Relaxed surfaces of Pd6LuZr (Fm-3m)

Miller indices refer to the conventional cell with roughly a = 8.0 Å. A slab's termination, or an adsorbate's site, needn't be the most stable one. Unless it was free, the lattice is the bulk crystal's, which may come from another functional.

A (111) slab (3 Lu, 18 Pd and 3 Zr atoms), relaxed in r2SCAN with the first 8 atoms held:
24
Lattice="5.6842 0 0 -2.8421 4.9227 0 0 0 26.8429" pbc="T T F"
Zr 0 0 12.261
Pd 2.842 0 12.261
Pd -1.421 2.461 12.261
Pd 1.421 2.461 12.261
Pd 0 1.641 14.582
Lu 2.842 1.641 14.582
Pd -1.421 4.102 14.582
Pd 1.421 4.102 14.582
Pd 0 1.637 7.624
Pd -1.424 4.104 7.624
Pd 1.424 4.104 7.624
Zr 2.842 1.641 7.759
Pd 1.423 0.822 9.939
Pd 4.261 0.822 9.939
Lu 0 3.282 9.896
Pd 2.842 3.279 9.939
Pd 1.411 0.815 16.9
Pd 4.273 0.815 16.9
Pd 2.842 3.293 16.9
Zr 0 3.282 16.953
Lu 0 0 19.223
Pd -1.413 2.466 19.161
Pd 1.413 2.466 19.161
Pd 0 4.914 19.161

A (110) slab (4 Lu, 24 Pd and 4 Zr atoms), relaxed in r2SCAN:
32
Lattice="5.6842 0 0 0 8.0387 0 0 0 26.6085" pbc="T T F"
Pd 1.408 2.101 7.774
Pd 4.276 2.101 7.774
Lu 0 0 9.027
Pd 2.842 4.073 9.073
Pd 2.842 8.029 9.12
Zr 0 3.929 9.188
Pd 1.404 6.02 10.396
Pd 4.28 6.02 10.396
Pd 1.417 1.988 10.492
Pd 4.267 1.988 10.492
Pd 0 4.029 11.896
Lu 2.842 4.036 11.874
Pd 0 8.008 11.869
Zr 2.842 7.987 11.864
Pd 1.423 2.001 13.296
Pd 4.261 2.001 13.296
Pd 1.419 6.02 13.313
Pd 4.266 6.02 13.313
Lu 0 0.016 14.735
Pd 2.842 0.009 14.713
Zr 0 3.968 14.745
Pd 2.842 3.989 14.74
Pd 1.425 6.007 16.117
Pd 4.26 6.007 16.117
Pd 1.438 2 16.212
Pd 4.246 2 16.212
Zr 2.842 7.949 17.421
Pd 0 0.054 17.536
Pd 0 4.01 17.488
Lu 2.842 4.02 17.581
Pd 1.434 6.12 18.834
Pd 4.251 6.12 18.834

A (331) slab (6 Lu, 36 Pd and 6 Zr atoms), relaxed in r2SCAN with the first 24 atoms held:
48
Lattice="5.6842 0 0 2.8421 12.3885 0 0 0 27.2273" pbc="T T F"
Pd 2.842 5.216 11.308
Zr 5.684 5.216 11.308
Pd 4.263 11.41 11.308
Pd 7.105 11.41 11.308
Pd 2.842 1.304 12.231
Lu 5.684 1.304 12.231
Pd 4.263 7.498 12.231
Pd 7.105 7.498 12.231
Pd 1.421 3.586 13.153
Pd 4.263 3.586 13.153
Zr 2.842 9.78 13.153
Pd 5.684 9.78 13.153
Lu 2.842 5.868 14.075
Pd 5.684 5.868 14.075
Pd 4.263 12.062 14.075
Pd 7.105 12.062 14.075
Zr 2.842 1.956 14.997
Pd 5.684 1.956 14.997
Pd 4.263 8.15 14.997
Pd 7.105 8.15 14.997
Pd 1.421 4.238 15.919
Pd 4.263 4.238 15.919
Pd 2.842 10.432 15.919
Lu 5.684 10.432 15.919
Pd 1.436 2.207 7.805
Pd 4.248 2.207 7.805
Lu 2.842 4.551 8.547
Pd 5.684 4.558 8.623
Pd 5.684 0.578 9.522
Pd 4.276 6.811 9.533
Pd 7.093 6.811 9.533
Zr 2.842 0.739 9.593
Pd 1.427 2.942 10.408
Pd 4.257 2.942 10.408
Lu 5.684 9.143 10.385
Pd 2.842 9.149 10.475
Zr 5.684 6.558 16.704
Pd 1.412 0.335 16.811
Pd 4.272 0.335 16.811
Pd 2.842 6.488 16.824
Pd 2.842 2.589 17.666
Pd 4.264 8.763 17.735
Pd 7.104 8.763 17.735
Lu 5.684 2.617 17.759
Zr 2.842 11.1 18.515
Pd 5.684 10.992 18.641
Pd 1.407 0.825 19.461
Pd 4.277 0.825 19.461

A (100) slab (3 Lu, 18 Pd and 3 Zr atoms), relaxed in r2SCAN with the first 8 atoms held:
24
Lattice="5.6842 0 0 0 5.6842 0 0 0 25.2884" pbc="T T F"
Pd 1.421 1.421 11.639
Pd 4.263 1.421 11.639
Pd 1.421 4.263 11.639
Pd 4.263 4.263 11.639
Zr 0 0 13.649
Pd 2.842 0 13.649
Pd 0 2.842 13.649
Lu 2.842 2.842 13.649
Pd 1.44 1.44 7.679
Pd 4.244 1.44 7.679
Pd 1.44 4.244 7.679
Pd 4.244 4.244 7.679
Lu 0 0 9.604
Pd 2.842 0 9.62
Pd 0 2.842 9.62
Zr 2.842 2.842 9.551
Pd 1.412 1.412 15.69
Pd 4.272 1.412 15.69
Pd 1.412 4.272 15.69
Pd 4.272 4.272 15.69
Zr 2.842 2.842 17.525
Pd 2.842 0 17.619
Pd 0 2.842 17.619
Lu 0 0 17.745
